Relaxed structures from a DFT study of an ordered monolayer of the alcohol C18H38O (R-OH → RO* + H*, R = octadecyl, H* on a surface anion) on bare α-Al2O3(0001)

They can include metastable forms, forms that only their symmetry keeps from distorting, and reference structures, such as a clean host or a free molecule. Many lattices were held, and may come from another functional. Learned potentials proposed many of the starting structures, and made any amorphous part.

A slab (24 Al, 36 C, 76 H and 38 O atoms), relaxed in rev-vdW-DF2 with the first 15 atoms held:
174
Lattice="1.7966 12.4468 0 -4.4914 1.5559 0 0 0 48" pbc="T T F"
Al -4.49 1.556 1
Al -0.897 4.668 1
Al -1.796 9.335 1
O -1.574 0.59 1.137
O -3.192 2.625 1.137
O -0.621 3.009 1.137
O -2.472 5.258 1.137
O 0.401 5.737 1.137
O -1.519 7.677 1.137
O 1.121 8.369 1.137
O -0.498 10.404 1.137
O -2.417 12.344 1.137
Al -3.592 4.149 2.002
Al 0.001 7.261 2.002
Al -0.897 11.929 2.002
Al -1.796 2.073 2.303
Al -2.694 6.745 2.298
Al 0.9 9.854 2.299
O -0.218 1.625 3.307
O -2.195 3.673 3.305
O -3.877 5.602 3.311
O -1.117 6.285 3.295
O -3.093 8.329 3.296
O -0.282 8.712 3.291
O -2.009 10.959 3.295
O 0.502 11.453 3.292
O -1.177 13.385 3.305
Al -0.905 4.671 4.186
Al -1.791 9.334 4.19
Al 1.793 12.444 4.181
Al -3.594 4.153 4.635
Al 0.003 7.268 4.622
Al -0.897 11.929 4.642
O -3.362 2.531 5.516
O -0.624 3.215 5.532
O -2.289 5.172 5.533
O 0.186 5.637 5.519
O -1.507 7.884 5.488
O -3.161 9.808 5.464
O -0.661 10.299 5.498
O -2.439 12.56 5.491
O 0.408 12.911 5.535
Al -2.717 6.813 6.425
Al 0.917 9.788 6.406
Al -1.809 2.048 6.545
Al -4.466 1.561 6.758
Al -0.876 4.647 6.781
Al -1.754 9.362 6.822
O -2.906 8.235 7.627
O -0.222 8.923 7.643
O -2.184 10.932 7.65
O -2.991 1.114 7.665
O -0.412 1.502 7.685
O -2.01 3.597 7.726
O -3.82 5.807 7.692
O -1.226 6.259 7.732
O 0.638 11.35 7.742
Al -3.619 4.125 8.006
Al 0.17 7.386 8.352
Al -0.972 11.982 8.369
H -1.804 6.173 8.523
H 0.99 10.865 8.523
H -0.937 4.61 9.822
O -0.009 7.18 10.058
O -0.682 11.875 10.061
H -3.664 4.212 10.164
H -0.916 2.205 10.317
H -3.159 7.146 10.309
H -1.215 9.273 10.709
C -0.676 4.957 10.838
C 0.411 6.027 10.759
C -0.014 2.463 10.902
H -2.548 11.375 10.865
H -4.015 1.924 11.141
C -1.469 11.377 11.131
H -1.581 5.429 11.264
C -1.064 9.973 11.55
C -0.235 3.755 11.689
C -4.093 2.828 11.773
H 0.676 6.318 11.79
H 0.02 9.962 11.767
H -1.353 12.061 11.993
H -3.087 3.009 12.198
H -3.803 5.56 12.246
H -1.504 7.422 12.282
H -1.618 0.992 12.505
H -0.993 3.549 12.462
H -2.928 9.549 12.546
C -1.846 9.49 12.772
C -0.592 1.01 12.918
H 1.438 11.321 12.909
C -1.487 8.061 13.183
H -0.558 1.84 13.65
H -0.443 8.034 13.55
H -1.678 10.173 13.626
C 1.479 12.143 13.645
H -1.983 5.413 13.718
H -3.458 7.497 13.87
H -1.977 13.706 14.042
C -2.415 7.472 14.243
H -0.531 11.862 14.39
H 0.792 9.698 14.525
C -2.062 6.036 14.633
C 0.505 11.817 14.778
H 0.417 3.843 15.097
H -1.057 6.014 15.097
H -2.407 8.109 15.148
H -2.659 3.324 15.165
C 0.769 10.426 15.359
C -3.079 5.411 15.585
H 0.569 12.583 15.575
H -2.709 11.959 15.804
H -1.261 9.96 15.948
C -2.722 3.999 16.044
H 0.14 7.853 16.029
C -0.248 9.946 16.394
H -1.712 4.004 16.498
H -3.188 6.063 16.475
H -0.244 1.876 16.591
H -3.325 1.339 16.7
C 0.066 8.536 16.898
C -3.727 3.439 17.049
H -0.28 10.649 17.249
H -1.956 7.958 17.415
H 1.069 8.533 17.369
H -0.496 5.897 17.507
C -3.39 2.038 17.557
H -3.794 4.13 17.913
C -0.955 7.976 17.888
H -2.384 2.047 18.019
H 0.876 12.388 18.099
H -2.184 11.862 18.271
C -0.6 6.573 18.379
C -2.613 13.961 18.568
H -1.042 8.658 18.756
H -2.615 5.95 18.868
H 0.396 6.596 18.863
H -1.146 3.908 18.967
C -2.284 12.573 19.114
H 0.007 0.672 19.411
C -1.62 5.982 19.353
H 0.18 10.426 19.591
H -1.295 12.597 19.61
C -1.246 4.582 19.84
H -2.818 9.959 19.838
C 1.163 10.486 20.097
H -1.729 6.658 20.224
H -0.244 4.616 20.312
H -1.819 1.911 20.401
H -3.253 3.965 20.363
C -2.969 10.673 20.672
C -2.248 3.984 20.827
H 1.033 11.21 20.925
H -0.504 8.5 21.109
H -1.994 10.74 21.194
C -1.875 2.573 21.285
H -3.499 8.035 21.326
C 0.472 8.555 21.629
H -0.857 2.589 21.717
H -2.333 4.645 21.712
H -3.877 1.955 21.898
C 0.831 7.173 22.175
C -2.852 1.989 22.304
H 0.327 9.259 22.471
H -2.572 0.963 22.594
H -1.197 6.547 22.572
H -2.692 8.785 22.709
H 0.282 4.491 22.774
C -0.23 6.585 23.105
H -2.879 2.602 23.221
C 0.131 5.189 23.614
H -0.383 7.267 23.962
H -3.427 6.765 24.2
H -0.661 4.772 24.257

A slab (16 Al, 18 C, 38 H and 25 O atoms), relaxed in rev-vdW-DF2 with the first 10 atoms held:
97
Lattice="2.6948 7.7793 0 -4.4914 1.5559 0 0 0 48" pbc="T T F"
Al -4.49 1.556 1
Al -0.897 4.668 1
O -1.574 0.59 1.137
O -3.192 2.625 1.137
O -0.621 3.009 1.137
O -2.472 5.258 1.137
O 0.401 5.737 1.137
O -1.519 7.677 1.137
Al -3.592 4.149 2.002
Al 0.001 7.261 2.002
Al -1.796 2.074 2.301
Al -2.692 6.744 2.301
O -0.213 1.626 3.292
O -2.189 3.672 3.305
O 0.621 4.047 3.313
O -1.114 6.283 3.298
O 1.396 6.775 3.297
O -0.286 8.715 3.296
Al -0.003 0.004 4.188
Al -0.898 4.668 4.19
Al -3.586 4.143 4.627
Al 0.003 7.268 4.634
O -1.37 0.474 5.475
O -3.363 2.526 5.505
O -0.61 3.208 5.524
O -2.283 5.158 5.541
O 0.186 5.631 5.53
O -1.53 7.862 5.484
Al 1.767 5.221 6.438
Al -1.796 2.03 6.498
Al -0.862 4.629 6.794
Al -1.785 9.284 6.788
O -2.943 1.093 7.592
O -0.407 1.473 7.687
O -1.982 3.564 7.712
O 0.684 4.212 7.696
O 1.566 6.629 7.654
O -1.211 6.216 7.783
Al -3.593 4.08 7.945
Al 0.162 7.374 8.373
H -1.801 6.124 8.564
H -1.535 9.013 9.818
H -1.813 2.139 9.88
O -0.124 7.473 10.084
H -3.632 3.784 10.174
C -0.76 8.675 10.535
C -2.457 2.025 10.769
C -3.148 3.348 11.098
H -1.408 4.655 11.052
H 1.181 4.684 11.331
H -1.289 8.459 11.476
H -1.799 1.747 11.614
C -2.236 4.389 11.738
H 0.475 1.609 11.761
C -2.954 5.655 12.204
H -1.131 6.757 12.524
H -1.756 3.908 12.613
H 1.339 6.793 12.611
H 0.63 3.816 12.773
C -2.063 6.539 13.076
C 1.754 6.288 13.505
H -0.913 9.007 13.596
H -1.093 1.261 13.736
H -1.754 5.968 13.974
H 0.885 6.061 14.152
C -1.792 8.799 14.236
C -0.652 0.785 14.636
H -3.346 3.55 14.613
H -0.79 3.582 14.866
H -1.387 8.301 15.14
H -1.505 0.585 15.313
C 0.31 1.767 15.305
C -0.356 3.07 15.749
H 1.446 4.268 15.805
H -0.502 5.845 16.068
H -3.717 2.833 16.184
H -1.212 2.835 16.41
C 0.596 4.024 16.47
C -0.066 5.319 16.94
H 1.756 6.479 17
H -0.185 8.085 17.246
H 1.04 3.502 17.342
H -0.919 5.08 17.605
C 0.899 6.258 17.664
H -0.595 0.938 18.111
C 0.264 7.572 18.12
H -2.483 2.579 18.371
H 1.326 5.734 18.542
C -1.437 0.735 18.801
H -0.576 7.358 18.809
C -2.05 2.063 19.249
H -0.191 3.207 19.274
H 1.703 8.004 19.677
H -2.899 1.863 19.929
C -1.042 2.982 19.938
H -1.5 3.94 20.233
H -0.634 2.51 20.848

A slab (16 Al, 18 C, 38 H and 25 O atoms), relaxed in rev-vdW-DF2 with the first 10 atoms held:
97
Lattice="2.6948 7.7793 0 -4.4914 1.5559 0 0 0 48" pbc="T T F"
Al -4.49 1.556 1
Al -0.897 4.668 1
O -1.574 0.59 1.137
O -3.192 2.625 1.137
O -0.621 3.009 1.137
O -2.472 5.258 1.137
O 0.401 5.737 1.137
O -1.519 7.677 1.137
Al -3.592 4.149 2.002
Al 0.001 7.261 2.002
Al -1.795 2.073 2.301
Al -2.693 6.744 2.301
O -0.212 1.626 3.292
O -2.188 3.673 3.304
O 0.621 4.047 3.313
O -1.114 6.283 3.298
O 1.396 6.776 3.297
O -0.286 8.715 3.296
Al -0.002 0.005 4.188
Al -0.898 4.668 4.19
Al -3.585 4.143 4.626
Al 0.004 7.269 4.634
O -1.368 0.475 5.476
O -3.362 2.527 5.505
O -0.608 3.209 5.524
O -2.283 5.158 5.541
O 0.187 5.631 5.531
O -1.529 7.863 5.484
Al 1.768 5.222 6.438
Al -1.794 2.031 6.497
Al -0.861 4.63 6.794
Al -1.783 9.285 6.788
O -2.94 1.093 7.591
O -0.404 1.473 7.688
O -1.98 3.564 7.713
O 0.686 4.213 7.695
O 1.566 6.63 7.654
O -1.211 6.217 7.782
Al -3.59 4.08 7.938
Al 0.162 7.375 8.373
H -1.801 6.127 8.563
H -1.498 9.054 9.821
H -1.758 2.11 9.883
O -0.133 7.473 10.083
H -3.526 3.799 10.208
C -0.735 8.691 10.539
C -2.397 2.007 10.778
H -1.282 4.628 11.021
C -3.041 3.348 11.123
H 1.336 4.671 11.42
H -1.273 8.486 11.477
H -1.74 1.699 11.613
C -2.081 4.36 11.741
H -3.899 3.192 11.806
C -2.757 5.627 12.264
H -0.925 6.738 12.492
H -1.567 3.856 12.583
H 1.523 6.738 12.753
H 0.856 3.787 12.877
C -1.816 6.495 13.098
H -3.356 1.179 13.592
C 2.014 6.224 13.603
H -0.827 1.201 13.83
H -1.444 5.905 13.96
H 1.198 5.97 14.306
C -1.502 8.742 14.281
H -3.052 3.492 14.649
C -0.354 0.722 14.712
H -0.488 3.519 14.949
H -1.043 8.249 15.161
H -1.183 0.511 15.415
C -3.87 3.26 15.359
C -0.04 3.003 15.822
H -2.731 5.761 15.86
H -3.383 2.77 16.226
H -0.196 5.771 16.159
H -0.885 2.762 16.494
C 0.92 3.954 16.535
C 0.259 5.245 17.022
H 2.079 6.411 17.055
H 0.138 8.011 17.33
H -3.114 4.986 17.398
H -0.58 4.998 17.7
C 1.232 6.186 17.732
H -0.263 0.865 18.176
C 0.598 7.497 18.198
H -2.153 2.502 18.454
H 1.674 5.664 18.603
C -1.1 0.661 18.872
H -0.234 7.279 18.894
C -1.711 1.986 19.327
H 0.148 3.13 19.34
H 2.048 7.929 19.744
H -2.553 1.784 20.015
C -0.699 2.907 20.009
H -1.155 3.866 20.304
H -0.287 2.438 20.918

A slab (16 Al, 18 C, 38 H and 25 O atoms), relaxed in rev-vdW-DF2 with the first 10 atoms held:
97
Lattice="2.6948 7.7793 0 -4.4914 1.5559 0 0 0 48" pbc="T T F"
Al -4.49 1.556 1
Al -0.897 4.668 1
O -1.574 0.59 1.137
O -3.192 2.625 1.137
O -0.621 3.009 1.137
O -2.472 5.258 1.137
O 0.401 5.737 1.137
O -1.519 7.677 1.137
Al -3.592 4.149 2.002
Al 0.001 7.261 2.002
Al -1.799 2.068 2.3
Al -2.689 6.75 2.303
O -0.198 1.619 3.291
O -2.157 3.678 3.322
O 0.629 4.038 3.306
O -1.138 6.279 3.324
O 1.379 6.78 3.279
O -0.304 8.737 3.308
Al -0.853 4.674 4.244
Al 2.647 7.758 4.217
Al -3.572 4.146 4.515
Al -0.034 7.279 4.674
O -1.387 0.506 5.444
O 0.187 5.643 5.498
O -1.55 7.932 5.507
O -3.338 2.655 5.591
O -0.539 3.19 5.566
O -2.362 5.082 5.667
Al -1.802 1.976 6.498
Al 1.8 5.308 6.686
Al -0.837 4.853 6.899
Al 2.671 7.777 6.908
Al 0.859 2.665 7.087
O -2.955 1.154 7.632
O -0.394 1.6 7.629
O -2.035 3.629 7.72
O 0.627 4.272 7.69
O -1.266 6.331 7.725
O 1.467 6.767 7.693
Al -0.022 7.371 8.462
H -1.908 3.34 8.652
H -3.674 2.266 9.926
H -1.287 1.36 9.975
O -0.003 7.591 10.169
H -1.731 3.811 10.545
C -2.089 1.008 10.66
H 0.494 3.289 10.7
C -3.102 2.126 10.861
C -2.457 3.44 11.305
H -1.589 0.782 11.619
H -3.839 1.805 11.618
C 1.032 2.991 11.622
H -2.105 6.243 11.565
H 0.131 5.696 11.908
H -1.837 3.253 12.201
H 0.267 2.576 12.307
C -2.816 5.77 12.27
C 0.68 5.263 12.763
H 2.156 6.818 12.864
H -2.21 5.427 13.131
H -0.123 7.904 13.218
H -0.071 4.781 13.42
C 1.385 6.38 13.528
H -0.598 1.163 13.959
C 0.488 7.503 14.046
H -2.67 2.537 14.267
H 1.944 5.944 14.379
C -1.378 0.842 14.679
H -0.231 7.103 14.786
C -2.159 2.074 15.135
H -0.418 3.359 15.121
H -2.346 4.918 15.378
H -0.821 0.429 15.545
H -2.963 1.774 15.833
C -1.248 3.1 15.809
C -1.943 4.383 16.262
H -0.112 5.517 16.416
H -2.061 7.146 16.591
H -0.764 2.621 16.684
H -2.82 4.132 16.888
C -1.005 5.308 17.037
C -1.634 6.631 17.474
H 0.208 7.758 17.468
H -4.399 1.622 17.769
H -0.627 4.773 17.931
H -2.486 6.432 18.151
C -0.633 7.56 18.161
H -2.082 2.233 18.497
C -1.224 8.891 18.627
H 0.547 2.358 18.923
H -0.187 7.037 19.03
C -2.873 2.04 19.244
H 2.457 7.147 19.357
C -3.445 3.367 19.739
H -2.375 1.517 20.081
H -2.656 4.02 20.143
H 0.299 1.652 20.532
